Relaxed structures: Sr2Mg5Si3

In Sr2Mg5Si3, one Sr atom in 6 (12-fold site) was replaced by K, Y or Ba. All runs used one cell of 30 atoms, in which the atoms and the lattice relaxed.

Sr2Mg5Si3 (Cmm2), relaxed in r2SCAN:
{"group": "Cmm2", "cell": {"a": 6.36, "b": 6.365, "c": 11.874}, "sites": [["Mg", "2a", 0, 0, 0.593], ["Mg", "4c", 0.25, 0.25, 0.2347], ["Mg", "4c", 0.25, 0.25, 0.7637], ["Si", "2a", 0, 0, 0.3681], ["Si", "2b", 0, 0.5, 0.1013], ["Si", "2b", 0, 0.5, 0.8976], ["Sr", "2a", 0, 0, 0.0002], ["Sr", "2b", 0, 0.5, 0.4705]]}

Sr2Mg5Si3 (Cmm2), relaxed in PBEsol:
{"group": "Cmm2", "cell": {"a": 6.299, "b": 6.303, "c": 11.852}, "sites": [["Mg", "2a", 0, 0, 0.5935], ["Mg", "4c", 0.25, 0.25, 0.235], ["Mg", "4c", 0.25, 0.25, 0.7631], ["Si", "2a", 0, 0, 0.3697], ["Si", "2b", 0, 0.5, 0.1006], ["Si", "2b", 0, 0.5, 0.8981], ["Sr", "2a", 0, 0, 0.9999], ["Sr", "2b", 0, 0.5, 0.4695]]}

Sr2Mg5Si3 (Cmm2), relaxed in HSE06:
{"group": "Cmm2", "cell": {"a": 6.354, "b": 6.363, "c": 11.882}, "sites": [["Mg", "2a", 0, 0, 0.5928], ["Mg", "4c", 0.25, 0.25, 0.2343], ["Mg", "4c", 0.25, 0.25, 0.7645], ["Si", "2a", 0, 0, 0.3683], ["Si", "2b", 0, 0.5, 0.1012], ["Si", "2b", 0, 0.5, 0.8977], ["Sr", "2a", 0, 0, 0.0011], ["Sr", "2b", 0, 0.5, 0.469]]}

K substituting for Sr (12-fold site) in Sr2Mg5Si3 (Cmm2), 1 in 6, relaxed in r2SCAN:
{"group": "Cmm2", "cell": {"a": 6.384, "b": 19.119, "c": 11.898}, "sites": [["K", "2b", 0, 0.5, 0.4742], ["Mg", "2a", 0, 0, 0.5893], ["Mg", "4c", 0.25, 0.25, 0.2339], ["Mg", "4c", 0.25, 0.25, 0.7629], ["Mg", "4e", 0, 0.3344, 0.5906], ["Mg", "8f", 0.2474, 0.4171, 0.2374], ["Mg", "8f", 0.2482, 0.0839, 0.7646], ["Si", "2a", 0, 0, 0.3641], ["Si", "2b", 0, 0.5, 0.1003], ["Si", "2b", 0, 0.5, 0.8978], ["Si", "4e", 0, 0.1662, 0.1007], ["Si", "4e", 0, 0.1668, 0.8986], ["Si", "4e", 0, 0.3304, 0.3656], ["Sr", "2a", 0, 0, 0.0031], ["Sr", "4e", 0, 0.167, 0.4682], ["Sr", "4e", 0, 0.3337, 0.0022]]}

K substituting for Sr (12-fold site) in Sr2Mg5Si3 (Cmm2), 1 in 6, relaxed in PBEsol:
{"group": "Cmm2", "cell": {"a": 6.321, "b": 18.935, "c": 11.876}, "sites": [["K", "2b", 0, 0.5, 0.4743], ["Mg", "2a", 0, 0, 0.5902], ["Mg", "4c", 0.25, 0.25, 0.2339], ["Mg", "4c", 0.25, 0.25, 0.7622], ["Mg", "4e", 0, 0.3342, 0.5915], ["Mg", "8f", 0.2475, 0.4169, 0.2374], ["Mg", "8f", 0.2484, 0.0838, 0.7641], ["Si", "2a", 0, 0, 0.3656], ["Si", "2b", 0, 0.5, 0.0998], ["Si", "2b", 0, 0.5, 0.8985], ["Si", "4e", 0, 0.1662, 0.1], ["Si", "4e", 0, 0.1669, 0.899], ["Si", "4e", 0, 0.3302, 0.3673], ["Sr", "2a", 0, 0, 0.0026], ["Sr", "4e", 0, 0.1668, 0.4676], ["Sr", "4e", 0, 0.3337, 0.0014]]}

K substituting for Sr (12-fold site) in Sr2Mg5Si3 (Cmm2), 1 in 6, relaxed in HSE06:
{"group": "Cmm2", "cell": {"a": 6.381, "b": 19.113, "c": 11.904}, "sites": [["K", "2b", 0, 0.5, 0.4737], ["Mg", "2a", 0, 0, 0.5883], ["Mg", "4c", 0.25, 0.25, 0.2335], ["Mg", "4c", 0.25, 0.25, 0.7639], ["Mg", "4e", 0, 0.3345, 0.5899], ["Mg", "8f", 0.2472, 0.4171, 0.2371], ["Mg", "8f", 0.248, 0.0839, 0.7656], ["Si", "2a", 0, 0, 0.364], ["Si", "2b", 0, 0.5, 0.1], ["Si", "2b", 0, 0.5, 0.8977], ["Si", "4e", 0, 0.1662, 0.1007], ["Si", "4e", 0, 0.1669, 0.8988], ["Si", "4e", 0, 0.3303, 0.3656], ["Sr", "2a", 0, 0, 0.0044], ["Sr", "4e", 0, 0.167, 0.4661], ["Sr", "4e", 0, 0.3337, 0.0035]]}

Y substituting for Sr (12-fold site) in Sr2Mg5Si3 (Cmm2), 1 in 6, relaxed in r2SCAN:
{"group": "Cmm2", "cell": {"a": 6.312, "b": 18.909, "c": 11.838}, "sites": [["Mg", "2a", 0, 0, 0.593], ["Mg", "4c", 0.25, 0.25, 0.2358], ["Mg", "4c", 0.25, 0.25, 0.7607], ["Mg", "4e", 0, 0.3392, 0.594], ["Mg", "8f", 0.249, 0.0829, 0.2341], ["Mg", "8f", 0.249, 0.0825, 0.7634], ["Si", "2a", 0, 0, 0.3726], ["Si", "2b", 0, 0.5, 0.1014], ["Si", "2b", 0, 0.5, 0.8967], ["Si", "4e", 0, 0.167, 0.1022], ["Si", "4e", 0, 0.1671, 0.8967], ["Si", "4e", 0, 0.3379, 0.3715], ["Sr", "2a", 0, 0, 0.998], ["Sr", "4e", 0, 0.1673, 0.4745], ["Sr", "4e", 0, 0.3331, 0.9979], ["Y", "2b", 0, 0.5, 0.4641]]}

Y substituting for Sr (12-fold site) in Sr2Mg5Si3 (Cmm2), 1 in 6, relaxed in PBEsol:
{"group": "Cmm2", "cell": {"a": 6.247, "b": 18.714, "c": 11.83}, "sites": [["Mg", "2a", 0, 0, 0.5934], ["Mg", "4c", 0.25, 0.25, 0.2368], ["Mg", "4c", 0.25, 0.25, 0.7595], ["Mg", "4e", 0, 0.3398, 0.5942], ["Mg", "8f", 0.2486, 0.0825, 0.7633], ["Mg", "8f", 0.2489, 0.0827, 0.2345], ["Si", "2a", 0, 0, 0.3743], ["Si", "2b", 0, 0.5, 0.1004], ["Si", "2b", 0, 0.5, 0.8975], ["Si", "4e", 0, 0.1671, 0.1012], ["Si", "4e", 0, 0.1673, 0.8977], ["Si", "4e", 0, 0.3381, 0.373], ["Sr", "2a", 0, 0, 0.998], ["Sr", "4e", 0, 0.1672, 0.4733], ["Sr", "4e", 0, 0.333, 0.9979], ["Y", "2b", 0, 0.5, 0.4607]]}

Y substituting for Sr (12-fold site) in Sr2Mg5Si3 (Cmm2), 1 in 6, relaxed in HSE06:
{"group": "Cmm2", "cell": {"a": 6.309, "b": 18.898, "c": 11.845}, "sites": [["Mg", "2a", 0, 0, 0.5933], ["Mg", "4c", 0.25, 0.25, 0.2354], ["Mg", "4c", 0.25, 0.25, 0.7614], ["Mg", "4e", 0, 0.3393, 0.5941], ["Mg", "8f", 0.2487, 0.083, 0.2333], ["Mg", "8f", 0.2491, 0.0825, 0.7642], ["Si", "2a", 0, 0, 0.373], ["Si", "2b", 0, 0.5, 0.1015], ["Si", "2b", 0, 0.5, 0.8967], ["Si", "4e", 0, 0.1671, 0.1021], ["Si", "4e", 0, 0.1671, 0.8967], ["Si", "4e", 0, 0.3382, 0.3718], ["Sr", "2a", 0, 0, 0.9985], ["Sr", "4e", 0, 0.1673, 0.4736], ["Sr", "4e", 0, 0.3331, 0.9985], ["Y", "2b", 0, 0.5, 0.4624]]}

Ba substituting for Sr (12-fold site) in Sr2Mg5Si3 (Cmm2), 1 in 6, relaxed in r2SCAN:
{"group": "Cmm2", "cell": {"a": 6.398, "b": 19.165, "c": 11.892}, "sites": [["Ba", "2b", 0, 0.5, 0.4726], ["Mg", "2a", 0, 0, 0.5943], ["Mg", "4c", 0.25, 0.25, 0.2338], ["Mg", "4c", 0.25, 0.25, 0.7652], ["Mg", "4e", 0, 0.331, 0.5933], ["Mg", "8f", 0.2491, 0.4164, 0.7642], ["Mg", "8f", 0.2499, 0.0836, 0.234], ["Si", "2a", 0, 0, 0.3664], ["Si", "2b", 0, 0.5, 0.1021], ["Si", "2b", 0, 0.5, 0.8981], ["Si", "4e", 0, 0.1664, 0.8975], ["Si", "4e", 0, 0.1667, 0.101], ["Si", "4e", 0, 0.3318, 0.367], ["Sr", "2a", 0, 0, 0.0005], ["Sr", "4e", 0, 0.1668, 0.4692], ["Sr", "4e", 0, 0.3334, 0.0008]]}

Ba substituting for Sr (12-fold site) in Sr2Mg5Si3 (Cmm2), 1 in 6, relaxed in PBEsol:
{"group": "Cmm2", "cell": {"a": 6.332, "b": 18.975, "c": 11.858}, "sites": [["Ba", "2b", 0, 0.5, 0.4722], ["Mg", "2a", 0, 0, 0.5946], ["Mg", "4c", 0.25, 0.25, 0.234], ["Mg", "4c", 0.25, 0.25, 0.7646], ["Mg", "4e", 0, 0.3311, 0.5939], ["Mg", "8f", 0.2489, 0.4165, 0.7634], ["Mg", "8f", 0.2499, 0.4165, 0.2345], ["Si", "2a", 0, 0, 0.3682], ["Si", "2b", 0, 0.5, 0.1013], ["Si", "2b", 0, 0.5, 0.8985], ["Si", "4e", 0, 0.1663, 0.8979], ["Si", "4e", 0, 0.1666, 0.1003], ["Si", "4e", 0, 0.332, 0.3687], ["Sr", "2a", 0, 0, 0.0001], ["Sr", "4e", 0, 0.1669, 0.4683], ["Sr", "4e", 0, 0.3334, 0.0003]]}

Ba substituting for Sr (12-fold site) in Sr2Mg5Si3 (Cmm2), 1 in 6, relaxed in HSE06:
{"group": "Cmm2", "cell": {"a": 6.394, "b": 19.143, "c": 11.895}, "sites": [["Ba", "2b", 0, 0.5, 0.4714], ["Mg", "2a", 0, 0, 0.5939], ["Mg", "4c", 0.25, 0.25, 0.2334], ["Mg", "4c", 0.25, 0.25, 0.766], ["Mg", "4e", 0, 0.3311, 0.5931], ["Mg", "8f", 0.249, 0.4165, 0.7648], ["Mg", "8f", 0.25, 0.0835, 0.2336], ["Si", "2a", 0, 0, 0.3667], ["Si", "2b", 0, 0.5, 0.102], ["Si", "2b", 0, 0.5, 0.8982], ["Si", "4e", 0, 0.1664, 0.8975], ["Si", "4e", 0, 0.1667, 0.101], ["Si", "4e", 0, 0.3319, 0.3672], ["Sr", "2a", 0, 0, 0.0013], ["Sr", "4e", 0, 0.1668, 0.4677], ["Sr", "4e", 0, 0.3334, 0.0017]]}
